Relaxed structures from a DFT study of HCOOH adsorbed on Ir(111), with a quarter layer of O in fcc hollows (2×2)

They can include metastable forms and reference structures, such as a clean host or a free molecule. Learned potentials proposed many of the starting structures, and made any amorphous part.

A slab (CH2Ir64O6), relaxed in r2SCAN+rVV10 with the first 32 atoms held:
73
Lattice="10.8437 0 0 -5.4218 9.3909 0 0 0 25" pbc="T T F"
Ir 0 1.565 5
Ir 2.711 1.565 5
Ir 5.422 1.565 5
Ir 8.133 1.565 5
Ir -1.355 3.913 5
Ir 1.355 3.913 5
Ir 4.066 3.913 5
Ir 6.777 3.913 5
Ir -2.711 6.261 5
Ir 0 6.261 5
Ir 2.711 6.261 5
Ir 5.422 6.261 5
Ir -4.066 8.608 5
Ir -1.355 8.608 5
Ir 1.355 8.608 5
Ir 4.066 8.608 5
Ir 1.355 0.783 7.213
Ir 4.066 0.783 7.213
Ir 6.777 0.783 7.213
Ir 9.488 0.783 7.213
Ir 0 3.13 7.213
Ir 2.711 3.13 7.213
Ir 5.422 3.13 7.213
Ir 8.133 3.13 7.213
Ir -1.355 5.478 7.213
Ir 1.355 5.478 7.213
Ir 4.066 5.478 7.213
Ir 6.777 5.478 7.213
Ir -2.711 7.826 7.213
Ir 0 7.826 7.213
Ir 2.711 7.826 7.213
Ir 5.422 7.826 7.213
Ir -1.352 2.349 9.383
Ir 1.362 2.346 9.398
Ir 6.778 2.347 9.4
Ir 4.069 2.359 9.406
Ir -2.704 4.691 9.377
Ir 0.001 4.691 9.382
Ir 2.722 4.69 9.396
Ir 5.418 4.69 9.402
Ir -4.062 7.046 9.379
Ir -1.351 7.045 9.406
Ir 1.36 7.045 9.38
Ir 4.071 7.039 9.395
Ir -5.414 9.386 9.379
Ir -2.712 9.387 9.378
Ir 0.008 9.388 9.375
Ir 2.712 9.388 9.382
Ir 0.051 1.593 11.632
Ir 2.64 1.588 11.608
Ir 5.493 1.585 11.608
Ir 8.082 1.595 11.635
Ir 1.338 3.843 11.629
Ir 6.796 3.849 11.627
Ir -1.354 3.912 11.559
Ir 4.07 3.898 11.635
Ir -2.657 6.288 11.635
Ir -0.055 6.292 11.636
Ir 2.766 6.309 11.622
Ir 5.366 6.307 11.62
Ir -1.354 8.54 11.621
Ir 4.068 8.547 11.632
Ir -4.061 8.606 11.56
Ir 1.354 8.608 11.557
O 9.489 0.782 12.843
O 1.364 5.474 12.831
O 6.768 5.477 12.836
O 4.066 0.794 12.865
O 4.061 4.164 13.759
H 4.069 1.685 14.118
C 4.062 3.511 14.804
O 4.069 2.234 14.97
H 4.054 4.062 15.75

A slab (CH2Ir64O6), relaxed in r2SCAN+rVV10 with the first 32 atoms held:
73
Lattice="10.8437 0 0 -5.4218 9.3909 0 0 0 25" pbc="T T F"
Ir 0 1.565 5
Ir 2.711 1.565 5
Ir 5.422 1.565 5
Ir 8.133 1.565 5
Ir -1.355 3.913 5
Ir 1.355 3.913 5
Ir 4.066 3.913 5
Ir 6.777 3.913 5
Ir -2.711 6.261 5
Ir 0 6.261 5
Ir 2.711 6.261 5
Ir 5.422 6.261 5
Ir -4.066 8.608 5
Ir -1.355 8.608 5
Ir 1.355 8.608 5
Ir 4.066 8.608 5
Ir 1.355 0.783 7.213
Ir 4.066 0.783 7.213
Ir 6.777 0.783 7.213
Ir 9.488 0.783 7.213
Ir 0 3.13 7.213
Ir 2.711 3.13 7.213
Ir 5.422 3.13 7.213
Ir 8.133 3.13 7.213
Ir -1.355 5.478 7.213
Ir 1.355 5.478 7.213
Ir 4.066 5.478 7.213
Ir 6.777 5.478 7.213
Ir -2.711 7.826 7.213
Ir 0 7.826 7.213
Ir 2.711 7.826 7.213
Ir 5.422 7.826 7.213
Ir -1.35 2.349 9.38
Ir 1.36 2.344 9.396
Ir 6.782 2.35 9.406
Ir 4.071 2.35 9.379
Ir -2.703 4.692 9.375
Ir 0.001 4.692 9.382
Ir 2.718 4.691 9.379
Ir 5.421 4.691 9.378
Ir -1.355 7.042 9.399
Ir 1.359 7.044 9.382
Ir 4.073 7.042 9.398
Ir -4.063 7.054 9.406
Ir -5.411 9.385 9.396
Ir -2.715 9.386 9.402
Ir 0.007 9.386 9.377
Ir 2.712 9.386 9.382
Ir 0.055 1.614 11.622
Ir 2.656 1.611 11.62
Ir 5.476 1.593 11.635
Ir 8.077 1.596 11.636
Ir 6.778 3.845 11.621
Ir -1.357 3.912 11.557
Ir 1.357 3.852 11.632
Ir 4.072 3.911 11.56
Ir -2.64 6.28 11.608
Ir -0.051 6.291 11.635
Ir 2.762 6.288 11.631
Ir 5.351 6.283 11.608
Ir -1.336 8.545 11.627
Ir 4.049 8.539 11.629
Ir -4.063 8.593 11.635
Ir 1.357 8.608 11.559
O 4.057 0.782 12.836
O 9.497 0.778 12.832
O 1.357 5.478 12.843
O 6.777 5.49 12.866
O -4.065 8.86 13.759
H 6.773 6.382 14.117
C -4.065 8.208 14.805
O 6.773 6.93 14.97
H -4.061 8.758 15.75

A slab (CH2Ir64O6), relaxed in r2SCAN+rVV10 with the first 32 atoms held:
73
Lattice="10.8437 0 0 -5.4218 9.3909 0 0 0 25" pbc="T T F"
Ir 0 1.565 5
Ir 2.711 1.565 5
Ir 5.422 1.565 5
Ir 8.133 1.565 5
Ir -1.355 3.913 5
Ir 1.355 3.913 5
Ir 4.066 3.913 5
Ir 6.777 3.913 5
Ir -2.711 6.261 5
Ir 0 6.261 5
Ir 2.711 6.261 5
Ir 5.422 6.261 5
Ir -4.066 8.608 5
Ir -1.355 8.608 5
Ir 1.355 8.608 5
Ir 4.066 8.608 5
Ir 1.355 0.783 7.213
Ir 4.066 0.783 7.213
Ir 6.777 0.783 7.213
Ir 9.488 0.783 7.213
Ir 0 3.13 7.213
Ir 2.711 3.13 7.213
Ir 5.422 3.13 7.213
Ir 8.133 3.13 7.213
Ir -1.355 5.478 7.213
Ir 1.355 5.478 7.213
Ir 4.066 5.478 7.213
Ir 6.777 5.478 7.213
Ir -2.711 7.826 7.213
Ir 0 7.826 7.213
Ir 2.711 7.826 7.213
Ir 5.422 7.826 7.213
Ir 1.359 2.346 9.401
Ir 4.071 2.349 9.382
Ir 6.781 2.344 9.396
Ir -1.352 2.351 9.379
Ir -2.703 4.691 9.379
Ir -0.001 4.691 9.379
Ir 2.718 4.691 9.374
Ir 5.422 4.693 9.382
Ir -4.064 7.044 9.382
Ir -1.35 7.042 9.396
Ir 4.066 7.043 9.402
Ir 1.358 7.051 9.403
Ir -5.414 9.387 9.374
Ir -2.71 9.386 9.382
Ir 0.012 9.384 9.396
Ir 2.705 9.384 9.404
Ir 0.053 1.595 11.633
Ir 2.648 1.601 11.633
Ir 5.479 1.617 11.624
Ir 8.079 1.612 11.624
Ir -1.353 3.911 11.559
Ir 1.356 3.852 11.633
Ir 4.066 3.911 11.558
Ir 6.778 3.854 11.63
Ir -2.66 6.289 11.63
Ir -0.067 6.284 11.623
Ir 2.774 6.274 11.622
Ir 5.374 6.288 11.634
Ir -1.372 8.533 11.624
Ir 4.087 8.547 11.622
Ir -4.065 8.61 11.558
Ir 1.36 8.606 11.636
O 4.072 0.779 12.82
O 9.48 0.791 12.845
O 1.344 5.482 12.845
O 6.782 5.475 12.847
H 3.246 7.535 13.712
O 1.158 8.721 13.764
O 2.97 7.689 14.663
C 1.846 8.328 14.707
H 1.502 8.521 15.726

A slab (CH2Ir64O6), relaxed in r2SCAN+rVV10 with the first 32 atoms held:
73
Lattice="10.8437 0 0 -5.4218 9.3909 0 0 0 25" pbc="T T F"
Ir 0 1.565 5
Ir 2.711 1.565 5
Ir 5.422 1.565 5
Ir 8.133 1.565 5
Ir -1.355 3.913 5
Ir 1.355 3.913 5
Ir 4.066 3.913 5
Ir 6.777 3.913 5
Ir -2.711 6.261 5
Ir 0 6.261 5
Ir 2.711 6.261 5
Ir 5.422 6.261 5
Ir -4.066 8.608 5
Ir -1.355 8.608 5
Ir 1.355 8.608 5
Ir 4.066 8.608 5
Ir 1.355 0.783 7.213
Ir 4.066 0.783 7.213
Ir 6.777 0.783 7.213
Ir 9.488 0.783 7.213
Ir 0 3.13 7.213
Ir 2.711 3.13 7.213
Ir 5.422 3.13 7.213
Ir 8.133 3.13 7.213
Ir -1.355 5.478 7.213
Ir 1.355 5.478 7.213
Ir 4.066 5.478 7.213
Ir 6.777 5.478 7.213
Ir -2.711 7.826 7.213
Ir 0 7.826 7.213
Ir 2.711 7.826 7.213
Ir 5.422 7.826 7.213
Ir -1.352 2.349 9.383
Ir 1.361 2.346 9.396
Ir 4.07 2.349 9.392
Ir 6.779 2.346 9.398
Ir -2.703 4.691 9.376
Ir 0.001 4.692 9.381
Ir 2.723 4.688 9.395
Ir 5.418 4.689 9.4
Ir -4.062 7.046 9.38
Ir -1.352 7.042 9.406
Ir 1.36 7.045 9.382
Ir 4.07 7.039 9.398
Ir -5.415 9.386 9.38
Ir -2.712 9.385 9.379
Ir 0.009 9.385 9.375
Ir 2.713 9.387 9.383
Ir 0.054 1.596 11.631
Ir 2.644 1.589 11.618
Ir 5.489 1.584 11.617
Ir 8.078 1.597 11.635
Ir 1.341 3.842 11.625
Ir 6.794 3.846 11.623
Ir -1.354 3.914 11.559
Ir 4.068 3.91 11.604
Ir -2.656 6.293 11.635
Ir -0.058 6.296 11.638
Ir 2.766 6.306 11.629
Ir 5.369 6.306 11.623
Ir 4.067 8.546 11.632
Ir -4.062 8.607 11.561
Ir -1.354 8.554 11.634
Ir 1.356 8.607 11.559
O 9.49 0.783 12.838
O 1.363 5.472 12.833
O 6.769 5.471 12.842
O 4.066 0.813 12.855
O 4.053 3.725 13.866
H 4.164 2.803 14.169
H 4.445 5.624 14.455
C 4.53 4.596 14.829
O 4.935 4.219 15.876

A slab (CH2Ir64O6), relaxed in rev-vdW-DF2 with the first 32 atoms held:
73
Lattice="10.9141 0 0 -5.4571 9.4519 0 0 0 25.1625" pbc="T T F"
Ir 0 1.575 5.032
Ir 2.729 1.575 5.032
Ir 5.457 1.575 5.032
Ir 8.186 1.575 5.032
Ir -1.364 3.938 5.032
Ir 1.364 3.938 5.032
Ir 4.092 3.938 5.032
Ir 6.821 3.938 5.032
Ir -2.729 6.302 5.032
Ir 0 6.302 5.032
Ir 2.729 6.302 5.032
Ir 5.457 6.302 5.032
Ir -4.092 8.664 5.032
Ir -1.364 8.664 5.032
Ir 1.364 8.664 5.032
Ir 4.092 8.664 5.032
Ir 1.364 0.788 7.26
Ir 4.092 0.788 7.26
Ir 6.821 0.788 7.26
Ir 9.55 0.788 7.26
Ir 0 3.15 7.26
Ir 2.729 3.15 7.26
Ir 5.457 3.15 7.26
Ir 8.186 3.15 7.26
Ir -1.364 5.514 7.26
Ir 1.364 5.514 7.26
Ir 4.092 5.514 7.26
Ir 6.821 5.514 7.26
Ir -2.729 7.877 7.26
Ir 0 7.877 7.26
Ir 2.729 7.877 7.26
Ir 5.457 7.877 7.26
Ir -1.36 2.364 9.442
Ir 4.096 2.365 9.441
Ir -2.722 4.724 9.436
Ir 0.002 4.723 9.444
Ir 2.734 4.722 9.441
Ir 5.456 4.723 9.439
Ir 1.368 7.089 9.444
Ir 0.006 9.448 9.439
Ir 2.73 9.448 9.444
Ir 1.368 2.359 9.463
Ir 6.825 2.365 9.475
Ir -4.091 7.101 9.466
Ir -1.364 7.088 9.466
Ir 4.098 7.088 9.465
Ir -5.447 9.447 9.458
Ir -2.734 9.447 9.464
Ir -1.366 3.937 11.632
Ir 4.098 3.936 11.634
Ir 1.366 8.664 11.633
Ir 0.049 1.621 11.695
Ir 2.679 1.618 11.693
Ir 5.506 1.6 11.708
Ir 8.136 1.603 11.71
Ir 1.365 3.881 11.705
Ir 6.822 3.878 11.692
Ir -2.662 6.317 11.678
Ir -0.046 6.329 11.708
Ir 2.775 6.327 11.704
Ir 5.392 6.32 11.678
Ir -4.089 8.646 11.711
Ir -1.345 8.607 11.699
Ir 4.074 8.602 11.701
O 4.084 0.786 12.931
O 9.559 0.784 12.928
O 1.366 5.513 12.936
O 6.821 5.53 12.961
O -4.091 8.909 13.854
H 6.83 6.41 14.224
C -4.08 8.255 14.908
O 6.838 6.97 15.083
H -4.073 8.815 15.858

A slab (CH2Ir64O6), relaxed in vdW-DF2 with the first 32 atoms held:
73
Lattice="11.2731 0 0 -5.6365 9.7628 0 0 0 25.99" pbc="T T F"
Ir 0 1.627 5.198
Ir 2.818 1.627 5.198
Ir 5.637 1.627 5.198
Ir 8.455 1.627 5.198
Ir -1.409 4.068 5.198
Ir 1.409 4.068 5.198
Ir 4.227 4.068 5.198
Ir 7.045 4.068 5.198
Ir -2.818 6.509 5.198
Ir 0 6.509 5.198
Ir 2.818 6.509 5.198
Ir 5.637 6.509 5.198
Ir -4.227 8.949 5.198
Ir -1.409 8.949 5.198
Ir 1.409 8.949 5.198
Ir 4.227 8.949 5.198
Ir 1.409 0.814 7.499
Ir 4.227 0.814 7.499
Ir 7.045 0.814 7.499
Ir 9.864 0.814 7.499
Ir 0 3.254 7.499
Ir 2.818 3.254 7.499
Ir 5.637 3.254 7.499
Ir 8.455 3.254 7.499
Ir -1.409 5.695 7.499
Ir 1.409 5.695 7.499
Ir 4.227 5.695 7.499
Ir 7.045 5.695 7.499
Ir -2.818 8.136 7.499
Ir 0 8.136 7.499
Ir 2.818 8.136 7.499
Ir 5.637 8.136 7.499
Ir -1.406 2.441 9.743
Ir 4.23 2.442 9.741
Ir -2.81 4.877 9.736
Ir 0.002 4.879 9.742
Ir 2.826 4.877 9.739
Ir 5.636 4.879 9.74
Ir 1.411 7.323 9.743
Ir 0.007 9.758 9.739
Ir 2.819 9.761 9.745
Ir 1.409 2.438 9.766
Ir 7.047 2.444 9.774
Ir -4.227 7.33 9.768
Ir -1.41 7.323 9.764
Ir 4.229 7.323 9.763
Ir -5.625 9.755 9.76
Ir -2.823 9.759 9.768
Ir -1.408 4.064 12.003
Ir 4.234 4.065 12.005
Ir 1.412 8.951 12.003
Ir 0.094 1.697 12.1
Ir 2.72 1.699 12.098
Ir 5.73 1.686 12.117
Ir 8.353 1.691 12.116
Ir 1.411 3.973 12.111
Ir 7.047 3.966 12.112
Ir -2.704 6.544 12.081
Ir -0.083 6.556 12.112
Ir 2.895 6.551 12.109
Ir 5.517 6.55 12.083
Ir -1.389 8.834 12.103
Ir 4.207 8.831 12.105
Ir -4.223 8.925 12.073
O 4.219 0.809 13.232
O 9.868 0.808 13.228
O 1.408 5.696 13.273
O 7.044 5.723 13.276
O -4.221 9.133 14.38
H 7.062 6.641 14.701
C -4.202 8.466 15.421
O 7.077 7.153 15.565
H -4.186 8.975 16.387
